Relaxed structures: F-43m InSb(110) on F-43m SiGe(110)

2 cells of InSb(110) on 3 of SiGe(110), with [001] along [1-1-2]; the film is strained by +3.8% and +3.8% in the plane and −2.4% along its normal. The learned potential PET-MAD placed the film on the substrate, for up to three pairs of terminations. DFT then relaxed up to 6 Å on each side of the interface, with the rest of the substrate held and the rest of the film rigid, and the same atoms of each slab alone.

The interface (36 Ge, 6 H, 20 In, 20 Sb and 36 Si atoms), relaxed in r2SCAN+rVV10:
118
Lattice="3.9106 5.5305 0 -7.8213 5.5305 0 0 0 60.48" pbc="T T F"
H -1.949 3.64 7.628
H 1.962 3.64 7.628
H -1.949 9.171 7.628
H 0.014 0.519 7.658
H -3.897 6.05 7.658
H 0.014 6.05 7.658
Si 0.007 1.399 8.865
Ge -1.948 2.748 8.88
Si -3.903 6.929 8.865
Si 0.007 6.929 8.865
Ge -5.858 8.278 8.88
Ge -1.948 8.278 8.88
Si -5.86 4.153 10.799
Si -1.95 4.153 10.799
Si 1.961 4.153 10.799
Ge -7.814 5.533 10.8
Ge -3.903 5.533 10.8
Ge 0.007 5.533 10.8
Si 0.003 1.384 12.753
Ge -1.952 2.767 12.755
Si -3.908 6.914 12.753
Si 0.003 6.914 12.753
Ge -5.862 8.297 12.755
Ge -1.952 8.297 12.755
Ge 0 0 14.709
Si -5.866 4.148 14.709
Si -1.955 4.148 14.709
Si 1.955 4.148 14.709
Ge -3.911 5.53 14.709
Ge 0 5.531 14.709
Si 0 1.383 16.664
Ge -1.955 2.765 16.664
Ge 1.955 2.765 16.664
Si -3.911 6.913 16.664
Si 0 6.913 16.664
Ge -1.955 8.296 16.664
Ge 0 0 18.619
Si -5.866 4.148 18.619
Si -1.955 4.148 18.619
Si 1.955 4.148 18.619
Ge -3.911 5.53 18.619
Ge 0 5.531 18.619
Si 0 1.383 20.575
Ge -1.955 2.765 20.575
Ge 1.955 2.765 20.575
Si -3.911 6.913 20.575
Si 0 6.913 20.575
Ge -1.955 8.296 20.575
Ge 0 0 22.53
Si -5.866 4.148 22.53
Si -1.955 4.148 22.53
Si 1.955 4.148 22.53
Ge -3.911 5.53 22.53
Ge 0 5.531 22.53
Si 0 1.383 24.485
Ge -1.955 2.765 24.485
Ge 1.955 2.765 24.485
Si -3.911 6.913 24.485
Si 0 6.913 24.485
Ge -1.955 8.296 24.485
Si -1.982 4.144 26.43
Si 1.951 4.148 26.438
Ge -3.903 5.542 26.44
Ge -0.029 5.526 26.446
Ge -3.911 11.051 26.43
Si -5.852 4.148 26.47
Si -0.03 1.44 28.329
Ge -2.039 2.736 28.364
Si -0.043 6.844 28.448
Si -3.849 6.893 28.417
Ge -5.826 8.259 28.358
Ge -1.958 8.359 28.492
Ge -0.16 0.132 30.304
Ge -0.01 5.295 30.317
Si -1.975 4.003 30.392
Si 2.026 4.002 30.369
Si -5.859 4.41 30.404
Ge -3.854 5.676 30.507
Sb -1.305 1.977 32.074
In -4.597 7.861 32.068
In -0.143 6.636 32.508
Sb -1.897 8.832 32.708
In -4.402 4.97 34.628
Sb -1.443 5.077 34.594
Sb -5.438 7.616 34.739
In -0.416 2.421 34.76
Sb 2.452 6.34 36.886
In -0.448 6.385 36.886
Sb -1.458 9.106 36.886
In -4.359 9.15 36.886
In -0.448 2.237 39.138
In -4.359 5.003 39.138
Sb -1.458 4.958 39.139
Sb -5.369 7.723 39.139
Sb 2.452 6.34 41.392
In -0.448 6.385 41.391
Sb -1.458 9.106 41.392
In -4.359 9.15 41.391
In -0.448 2.237 43.644
In -4.359 5.003 43.644
Sb -1.458 4.958 43.645
Sb -5.369 7.723 43.645
Sb 2.452 6.34 45.898
In -0.448 6.385 45.897
Sb -1.458 9.106 45.898
In -4.359 9.15 45.897
In -0.448 2.237 48.15
In -4.359 5.003 48.15
Sb -1.458 4.958 48.151
Sb -5.369 7.723 48.151
Sb 2.427 6.296 50.387
In -0.463 6.357 50.446
In -4.374 9.122 50.446
Sb -1.484 9.061 50.387
In -0.181 2.624 52.054
In -4.091 5.389 52.054
Sb -1.369 5.089 52.845
Sb -5.279 7.855 52.845

The strained slab of F-43m InSb(110) alone (20 In and 20 Sb atoms), relaxed in r2SCAN+rVV10:
40
Lattice="3.9106 5.5305 0 -7.8213 5.5305 0 0 0 34.56" pbc="T T F"
Sb 2.522 6.483 6.954
Sb -1.39 9.248 6.955
In -0.201 6.782 7.745
In -4.114 9.547 7.747
In -0.484 2.218 9.35
Sb -1.503 4.922 9.412
In -4.393 4.982 9.351
Sb -5.415 7.686 9.412
Sb 2.432 6.347 11.647
In -0.469 6.392 11.647
Sb -1.479 9.112 11.647
In -4.379 9.157 11.647
In -0.469 2.244 13.9
In -4.379 5.009 13.9
Sb -1.479 4.965 13.9
Sb -5.389 7.73 13.9
Sb 2.432 6.347 16.153
In -0.469 6.392 16.152
Sb -1.479 9.112 16.153
In -4.379 9.157 16.152
In -0.469 2.244 18.405
In -4.379 5.009 18.405
Sb -1.479 4.965 18.406
Sb -5.389 7.73 18.406
Sb 2.432 6.347 20.659
In -0.469 6.392 20.658
Sb -1.479 9.112 20.659
In -4.379 9.157 20.658
In -0.469 2.244 22.911
In -4.379 5.009 22.911
Sb -1.479 4.965 22.912
Sb -5.389 7.73 22.912
Sb 2.406 6.303 25.148
Sb -1.504 9.068 25.148
In -0.483 6.364 25.207
In -4.394 9.129 25.207
In -0.201 2.631 26.815
In -4.112 5.396 26.815
Sb -1.389 5.096 27.606
Sb -5.3 7.861 27.606
